Relaxed structures: amorphous P15Se62S23

A learned potential made each cell by melting and quenching, and DFT then relaxed it at 0 K.

A cell of the glass, with its volume free (P16S24Se65), relaxed in r2SCAN+rVV10:
105
Lattice="14.4493 0 0 0 14.4493 0 0 0 14.4493" pbc="T T T"
Se 2.141 8.917 0.072
Se 3.947 6.037 0.167
Se 6.311 2.57 0.329
Se 4.62 9.495 0.377
Se 12.765 12.271 0.391
Se 7.247 4.816 0.624
Se 1.138 10.856 1.208
S 13.467 8.392 1.312
S 8.493 11.177 1.384
Se 2.793 12.47 1.353
S 5.42 5.383 1.667
Se 9.858 7.937 1.664
Se 12.457 1.726 1.774
Se 14.328 3.082 2.172
Se 1.756 1.71 2.489
P 8.678 9.651 2.546
Se 11.948 11.892 2.597
S 6.62 13.643 2.575
Se 1.138 6.201 2.789
P 13.674 7.372 2.957
Se 6.717 8.643 3.201
Se 12.155 5.702 3.336
Se 8.572 14.395 3.547
Se 4.944 0.095 3.578
Se 11.905 0.929 3.909
S 4.846 11.189 3.889
Se 13.173 13.384 3.924
Se 7.235 3.1 4.003
S 9.483 10.294 4.428
Se 1.233 11.362 4.553
Se 1.598 0.879 4.666
Se 7.851 7.208 4.65
Se 0.947 5.168 4.888
Se 3.822 3.997 4.997
P 13.159 4.458 5.004
Se 13.624 8.421 4.97
Se 1.435 9.085 4.959
P 7.44 1.113 5.126
P 4.193 12.864 5.08
P 6.056 10.617 5.536
P 9.259 8.634 5.737
Se 6.022 4.065 5.752
P 2.934 2.152 6.098
S 10.794 7.569 6.186
S 4.513 9.254 6.244
Se 9.218 1.847 6.36
Se 10.965 13.174 6.407
S 5.703 12.497 6.528
S 1.258 12.181 6.617
S 13.019 5.345 6.945
S 4.133 1.016 7.08
S 1.53 3.252 7.253
Se 13.702 11.526 7.318
S 9.001 12.943 7.362
Se 0.04 1.675 7.691
Se 8.25 9.419 7.652
Se 11.804 3.772 7.992
P 8.796 0.446 8.082
Se 1.689 7.427 8.119
S 5.165 6.885 8.253
P 4.909 8.975 8.302
Se 12.199 13.682 8.396
Se 9.706 4.742 8.547
Se 13.139 8.37 8.779
S 10.039 10.179 8.763
S 7.028 0.549 8.876
Se 2.656 9.35 8.904
S 14.009 10.338 9.207
Se 10.587 0.902 9.369
Se 6.743 6.55 9.811
Se 11.058 8.633 9.92
S 2.172 13.078 9.983
Se 0.342 2.072 10.062
Se 5.93 3.256 10.15
Se 1.462 6.088 10.204
S 9.89 5.451 10.607
Se 7.451 11.031 10.691
Se 4.353 1.774 10.916
Se 13.635 0.342 11.071
P 0.915 13.312 11.438
Se 5.747 5.285 11.481
Se 3.025 7.104 11.524
Se 5.309 11.144 11.619
Se 9.452 3.527 11.736
P 5.522 14.347 11.813
Se 10.594 12.065 11.921
Se 7.689 0.57 11.981
Se 1.937 9.249 12.176
Se 14.291 11.634 12.254
Se 13.041 6.535 12.415
Se 5.363 9.007 12.748
P 8.595 11.275 12.68
Se 1.119 4.097 12.808
S 8.965 9.131 12.835
S 1.733 0.016 13.082
S 12.67 3.095 13.137
Se 10.949 6.745 13.533
S 10.682 3.493 13.551
P 3.123 12.969 13.565
Se 11.134 13.548 13.661
P 13.649 4.865 13.894
P 10.622 8.963 14.134
Se 5.027 14.156 14.052
Se 7.933 1.011 14.318
Se 2.839 3.865 14.337

A cell of the glass, with its volume free (P14S23Se61), relaxed in r2SCAN+rVV10:
98
Lattice="14.2057 0 0 0 14.2057 0 0 0 14.2057" pbc="T T T"
Se 13.445 2.589 0.283
Se 6.24 5.961 0.331
Se 6.228 0.279 0.432
Se 2.126 10.074 0.385
Se 11.655 13.469 0.431
Se 6.173 2.601 0.608
Se 13.316 8.043 0.654
Se 11.631 3.826 1.147
Se 2.236 6.064 1.282
S 9.74 13.992 1.387
Se 13.272 0.614 1.526
S 5.54 11.651 1.541
S 2.889 13.754 1.555
Se 8.556 9.648 1.717
Se 0.524 9.575 1.965
P 4.9 13.588 2.127
S 3.205 2.75 2.184
Se 9.085 5.929 2.369
Se 7.709 2.737 2.512
Se 4.673 8.393 2.743
Se 3.649 4.767 2.779
Se 9.418 8.053 3.238
Se 1.436 2.109 3.413
Se 5.671 10.402 3.418
P 10.141 13.501 3.434
Se 11.132 11.467 3.52
P 2.065 14.106 3.514
Se 7.377 4.687 3.654
Se 12.731 7.115 3.664
S 13.806 5.232 3.897
Se 7.98 12.923 3.948
Se 13.279 12.5 4.048
Se 2.79 7.945 4.135
Se 4.023 14.137 4.733
Se 12.451 3.807 4.928
S 2.152 11.16 4.886
Se 12.939 0.284 5.091
Se 13.487 8.611 5.35
Se 3.623 6.526 5.783
Se 7.763 7.314 5.951
Se 8.229 1.228 6.145
Se 9.658 6.004 6.132
P 8.329 13.119 6.195
Se 2.438 0.103 6.548
Se 11.518 9.12 6.53
P 1.861 12.1 6.561
Se 6.279 12.21 6.79
Se 13.615 3.208 6.861
S 9.883 12.328 6.972
Se 4.749 8.115 7.181
Se 13.882 12.018 7.436
S 13.378 14.094 7.375
Se 10.961 7.195 7.72
Se 1.533 9.36 7.66
Se 9.538 2.044 7.88
Se 6.488 6.779 7.935
S 2.914 11.111 8.087
Se 6.069 3.302 8.25
Se 6.949 10.588 8.313
Se 5.342 1.073 8.512
P 12.281 4.245 8.466
S 2.596 3.261 9.064
P 8.087 3.219 9.286
S 13.474 5.794 9.322
S 8.808 4.986 9.595
S 2.349 14.086 9.631
P 3.484 1.695 9.714
S 0.907 8.775 9.662
Se 2.288 7.089 10.027
S 12.775 2.922 10.086
S 9.704 13.516 10.136
Se 6.59 11.565 10.408
Se 4.271 8.253 10.483
Se 10.101 10.365 10.564
P 14.158 4.39 10.801
Se 8.734 8.468 10.792
Se 7.699 2.039 11.227
S 5.157 5.013 11.204
P 8.659 12.012 11.21
Se 9.78 1.037 11.512
P 1.492 13.959 11.576
S 4.204 1.565 11.709
Se 13.602 13.928 11.722
S 2.413 12.216 12.247
Se 11.222 5.693 12.352
Se 2.213 1.625 12.635
S 13.359 5.229 12.565
Se 13.386 10.765 12.551
S 4.445 8.078 12.667
P 4.708 5.965 12.816
S 13.912 8.633 12.843
Se 7.937 6.441 12.981
P 8.018 8.722 12.979
S 8.318 12.346 13.073
Se 10.265 3.811 13.479
Se 2.761 5.024 13.487
P 0.891 11.811 13.744
Se 9.962 9.263 14.071

A cell of the glass, with its volume free (P16S23Se63), relaxed in r2SCAN+rVV10:
102
Lattice="14.4197 0 0 0 14.4197 0 0 0 14.4197" pbc="T T T"
Se 2.08 9.546 0.803
Se 4.954 7.62 0.977
P 7.066 1.782 1.317
Se 1.108 11.486 1.53
S 7.893 3.585 1.634
Se 4.341 9.757 1.625
Se 6.827 13.018 1.763
S 7.817 9.929 1.891
Se 11.782 0.168 2.097
S 10.972 9.145 2.14
Se 8.624 6.677 2.191
Se 1.051 0.492 2.404
Se 10.787 5.403 2.527
S 5.385 1.582 2.769
S 1.755 3.795 2.795
S 12.752 3.66 2.854
S 13.664 13.819 2.958
Se 14.256 6.954 3.079
P 9.128 8.805 3.138
P 7.342 11.42 3.334
Se 3.626 4.699 3.436
S 1.853 7.768 3.412
P 5.535 14.04 3.351
S 9.009 1.34 3.699
S 12.153 9.772 3.699
S 3.855 13.222 3.785
Se 7.096 5.757 3.941
Se 9.451 12.16 3.977
Se 1.327 2.065 4.153
P 12.154 3.623 4.742
Se 10.106 4.541 4.74
Se 12.847 7.922 4.687
P 8.667 14.183 4.733
Se 2.822 6.421 4.874
S 6.64 13.856 5.2
Se 12.137 1.444 5.486
Se 5.438 8.691 5.501
Se 7.241 7.117 5.777
Se 0.867 12.58 5.835
Se 13.756 4.736 5.92
Se 2.527 10.934 5.856
Se 6.387 10.669 6.146
S 9.437 14.042 6.726
Se 1.468 9.035 6.759
Se 9.999 9.551 6.79
P 10.493 1.424 7.071
S 9.554 3.117 7.192
Se 4.186 5.123 7.313
Se 12.219 10.131 7.381
P 2.616 1.774 7.609
Se 0.451 1.031 7.717
Se 6.299 4.228 7.749
S 3.347 14.193 7.651
Se 5.878 1.914 7.97
P 1.37 13.369 7.955
S 12.562 13.377 8.091
Se 13.138 4.44 8.189
Se 5.806 10.634 8.545
Se 9.853 6.249 8.719
Se 9.28 8.503 8.758
Se 11.509 0.736 9.046
Se 12.258 6.408 8.998
P 11.667 11.652 8.974
Se 1.824 9.12 9.073
Se 5.968 12.843 9.085
Se 3.206 5.846 9.325
S 3.695 8.008 9.454
Se 2.96 2.53 9.838
P 8.164 0.787 9.926
S 8.08 13.063 9.938
S 6.125 1.421 10.119
Se 13.37 11.26 10.485
Se 10.808 3.329 10.597
Se 0.968 3.246 10.828
Se 12.554 9.163 11.298
Se 7.606 9.968 11.378
S 0.145 14.241 11.363
Se 0.11 7.888 11.666
Se 3.827 13.268 11.828
Se 4.863 4.406 11.883
Se 8.675 0.745 12.148
Se 4.055 10.955 12.137
P 0.681 1.46 12.235
P 9.567 2.823 12.247
Se 8.028 4.422 12.241
Se 10.98 6.471 12.536
Se 9.503 10.006 12.683
Se 3.242 5.798 12.859
P 11.979 1.203 13.033
Se 4.591 7.722 13.035
Se 6.092 10.59 13.188
Se 2.625 1.519 13.395
S 13.751 2.186 13.697
Se 9.409 7.84 13.666
P 6.198 4.157 13.755
Se 0.898 12.781 13.949
P 2.98 13.724 13.913
S 5.827 2.127 13.963
Se 12.659 5.815 13.988
Se 14.266 7.586 13.965
S 10.649 2.573 14.051
Se 11.728 13.755 14.326

A cell of the glass, with its volume free (P14S23Se61), relaxed in r2SCAN+rVV10:
98
Lattice="14.1552 0 0 0 14.1552 0 0 0 14.1552" pbc="T T T"
Se 13.636 0.193 0.402
Se 11.704 1.446 0.624
Se 10.563 8.071 0.779
Se 2.704 13.291 0.801
S 7.632 0.29 1.208
S 3.822 5.84 1.371
S 6.894 7.244 1.538
Se 10.377 12.851 1.655
Se 9.214 9.596 1.912
Se 6.164 1.719 2.042
S 4.421 12.651 2.025
S 5.566 8.689 2.108
S 13.741 6.697 2.452
Se 10.895 4.992 2.712
S 2.355 8.692 2.68
P 3.998 7.359 2.774
S 10.618 11.015 2.852
P 8.637 13.658 2.943
Se 0.098 11.273 3.084
P 4.9 0.166 3.187
S 14.004 3.549 3.203
Se 7.479 6.087 3.425
Se 13.254 0.303 3.801
Se 3.957 3.358 3.841
P 0.825 7.672 3.831
Se 2.992 1.221 3.875
P 12.928 5.245 3.915
Se 9.431 1.396 3.951
P 9.605 6.003 4.234
S 4.484 6.537 4.446
Se 0.904 13.003 4.475
Se 13.736 9.511 4.562
S 10.649 7.753 4.67
S 5.974 13.597 4.661
P 13.724 2.262 4.931
S 1.309 6.451 5.237
Se 3.525 11.068 5.311
Se 5.725 3.247 5.414
Se 11.915 2.961 5.874
Se 8.902 4.958 5.944
Se 7.576 10.837 5.987
Se 8.979 0.551 6.113
S 1.146 2.102 6.061
Se 7.633 8.515 6.3
Se 10.645 13.191 6.505
Se 2.465 9.523 6.622
Se 3.739 13.132 6.559
P 9.856 7.985 6.694
S 10.812 9.885 6.908
Se 4.967 4.439 7.205
Se 13.314 7.395 7.437
Se 4.089 8.042 7.463
Se 12.268 0.203 7.844
Se 6.394 11.562 7.869
Se 11.796 5.733 8.037
Se 1.853 12.825 7.979
Se 6.103 1.125 8.534
Se 13.249 3.912 8.454
S 12.998 12.516 8.812
Se 2.043 5.171 8.982
P 11.196 9.595 8.974
Se 4.723 2.917 9.13
S 8.741 3.537 9.162
Se 13.346 8.913 9.219
Se 2.488 1.842 9.605
Se 7.961 11.183 9.632
P 3.878 8.214 9.717
P 7.877 1.974 9.85
S 9.871 8.43 9.772
S 9.076 0.272 9.896
Se 2.841 13.737 9.877
Se 11.373 11.591 10.06
Se 3.813 5.986 10.275
S 5.852 8.616 10.32
Se 0.115 4.867 10.42
S 2.539 9.381 10.479
P 7.599 13.086 10.762
Se 11.545 3.745 11.861
Se 6.914 2.129 11.952
Se 10.218 5.664 12.117
Se 0.833 12.098 12.108
Se 6.819 4.445 12.211
Se 13.216 13.589 12.304
Se 1.867 3.416 12.449
P 5.385 9.137 12.351
Se 5.187 11.438 12.509
Se 8.783 12.494 12.616
Se 13.536 8.742 12.911
S 7.413 9.242 12.993
Se 11.273 9.247 12.996
Se 3.752 0.379 13.247
S 8.564 5.021 13.417
P 7.14 11.25 13.731
Se 2.705 6.686 13.807
Se 0.607 10.508 13.834
Se 3.649 2.603 13.887
Se 0.994 5.056 13.88
Se 12.398 3.574 14.059

A cell of the glass, with its volume free (P16S23Se63), relaxed in r2SCAN+rVV10:
102
Lattice="14.4573 0 0 0 14.4573 0 0 0 14.4573" pbc="T T T"
S 10.971 8.773 0.701
P 10.759 10.885 0.775
S 6.806 0.326 0.9
Se 13.608 5.252 1.017
Se 8.529 11.376 1.016
Se 0.519 11.121 1.072
Se 4.497 12.372 1.31
Se 9.67 1.807 1.582
Se 7.499 9.354 1.598
P 1.162 4.366 1.758
Se 0.692 2.161 1.979
Se 5.511 6.281 2.177
Se 3.624 9.17 2.496
Se 11.985 11.105 2.682
Se 0.908 12.698 2.789
Se 12.718 6.058 3.036
Se 6.797 3.188 3.186
Se 9.825 0.196 3.343
Se 3.61 6.985 3.408
Se 7.086 5.463 3.72
Se 4.598 2.823 3.943
Se 7.418 9.374 3.941
Se 12.051 14.372 3.967
Se 6.62 13.064 4.054
Se 1.021 1.973 4.341
Se 3.684 10.697 4.264
Se 12.432 4.187 4.412
Se 1.384 11.206 4.494
Se 10.518 11.169 4.503
Se 9.631 8.994 4.644
Se 4.436 13.919 4.63
Se 0.234 3.997 5.147
S 4.847 1.401 5.6
S 0.075 7.411 5.703
S 12.302 1.206 5.762
Se 7.632 13.49 6.094
S 9.961 6.116 6.244
Se 12.7 8.575 6.209
Se 4.242 7.972 6.419
Se 2.06 14.191 6.87
Se 0.032 13.03 7.032
Se 10.764 0.555 7.23
Se 2.927 6.221 7.232
Se 8.049 6.881 7.191
Se 3.859 12.679 7.227
S 6.842 11.72 7.281
Se 6.954 4.875 7.389
Se 11.579 6.903 7.502
P 1.02 7.404 7.587
S 1.46 9.55 7.615
Se 10.218 11.319 7.786
P 11.704 12.984 7.779
S 4.769 8.976 8.363
S 8.266 0.388 8.842
Se 11.662 4.153 8.948
P 8.166 11.471 8.886
P 2.964 9.853 9.006
Se 14.206 1.526 9.064
Se 14.443 6.618 9.203
S 3.169 11.855 9.3
P 14.411 13.699 9.251
Se 7.789 3.968 9.471
S 7.736 9.845 9.829
S 12.445 13.054 9.759
S 3.062 0.919 10.14
S 6.011 2.848 10.096
P 8.148 13.357 10.12
P 1.298 2.051 10.653
Se 5.95 13.468 10.709
Se 9.72 6.642 10.789
S 11.387 9.735 10.802
P 11.499 3.551 10.94
Se 4.941 6 10.856
Se 10.538 1.515 10.989
Se 2.527 9.017 11.004
P 0.239 9.702 11.095
P 4.807 3.83 11.551
S 9.36 12.981 11.605
P 11.054 8.16 11.834
P 2.836 14.267 11.949
Se 0.452 11.783 11.962
Se 13.426 3.443 12.217
Se 10.079 4.858 12.249
S 0.907 0.709 12.29
Se 12.964 6.99 12.416
Se 6.11 8.973 12.715
Se 5.812 12.248 12.689
P 5.392 7.028 12.81
S 14.198 8.751 12.916
Se 11.474 0.646 13.01
S 2.133 5.866 13.172
Se 4.116 0.949 13.529
S 5.749 3.839 13.474
Se 6.985 5.653 13.633
S 9.796 8.247 13.579
Se 11.732 11.926 13.716
Se 2.009 11.653 13.776
S 3.571 7.061 13.97
Se 12.167 2.68 14.079
Se 8.977 0.516 14.223
Se 2.078 3.882 14.165
P 5.375 13.715 14.362

A cell of the glass, with its volume free (P14S23Se61), relaxed in r2SCAN+rVV10:
98
Lattice="14.2235 0 0 0 14.2235 0 0 0 14.2235" pbc="T T T"
P 4.187 5.777 0.025
S 2.443 13.638 0.287
Se 6.124 11.585 0.744
Se 3.953 0.856 0.994
Se 10.65 1.623 1.101
Se 11.95 6.014 1.13
Se 6.652 9.319 1.118
Se 11.236 9.537 1.082
P 0.679 0.184 1.237
Se 13.542 4.495 1.639
S 8.43 4.245 1.801
S 5.272 6.415 1.758
P 4.652 8.48 1.908
Se 0.536 8.108 2.042
Se 13.915 12.456 2.02
S 7.145 12.866 2.231
P 8.894 6.3 2.26
Se 1.229 6.001 2.421
Se 10.134 11.021 2.47
S 10.82 6.246 3.085
Se 10.131 0.743 3.168
Se 5.731 3.331 3.335
Se 1.521 11.796 3.372
Se 5.71 13.722 3.653
Se 13.311 8.858 3.834
P 7.877 3.931 3.873
S 5.206 8.858 3.903
S 8.93 9.771 3.916
S 12.023 0.489 4.322
Se 7.887 6.203 4.326
Se 2.268 13.651 4.513
Se 3.375 8.245 5.014
Se 0.413 2.769 5.071
Se 13.667 6.508 5.191
S 9.271 12.709 5.172
P 4.982 3.241 5.47
Se 6.003 12.449 5.635
P 9.379 10.677 5.73
P 11.654 2.027 5.762
Se 3.208 4.672 5.776
S 4.133 1.532 5.927
Se 0.629 9.723 6.248
Se 11.578 10.78 6.215
S 0.831 13.662 6.285
Se 9.502 1.565 6.43
S 4.016 6.642 6.37
S 6.55 3.885 6.595
P 0.467 1.438 6.738
P 13.576 7.987 6.832
Se 0.084 4.852 7.046
P 9.17 13.6 7.096
Se 6.841 14.06 7.069
Se 8.08 9.934 7.199
Se 3.562 11.041 7.284
Se 11.575 8.796 7.496
Se 12.645 1.21 7.698
S 1.875 2.208 8.157
Se 2.004 9.638 8.34
Se 3.376 13.063 8.498
Se 14.14 6.79 8.593
Se 5.141 4.317 8.691
Se 10.741 4.839 9.134
Se 5.459 7.555 9.398
Se 8.125 2.378 9.57
Se 5.352 13.235 9.748
Se 5.204 9.833 9.784
Se 7.154 4.526 9.863
S 0.966 2.271 9.992
Se 9.934 10.84 9.988
Se 11.082 6.842 10.164
S 13.535 10.342 10.157
Se 10.067 0.146 10.612
S 3.522 4.79 10.598
Se 11.793 3.409 10.965
P 4.041 6.674 10.989
S 9.042 7.231 11.074
Se 1.944 0.715 11.228
Se 8.747 12.41 11.179
Se 2.103 7.681 11.378
Se 11.697 9.993 11.385
Se 0.527 11.663 11.431
P 8.662 1.622 11.62
S 6.213 10.496 11.732
S 3.906 1.523 11.778
Se 4.918 12.264 11.896
S 13.05 4.696 11.953
Se 9.895 3.225 12.592
Se 5.41 7.036 12.73
S 7.368 0.914 12.864
Se 2.81 9.348 12.977
S 0.897 10.358 13.19
Se 9.121 7.145 13.251
Se 13.582 0.452 13.567
Se 9.528 9.458 13.644
P 3.494 2.483 13.661
Se 1.617 3.361 13.866
Se 5.332 3.781 13.983
Se 11.489 13.912 14.218
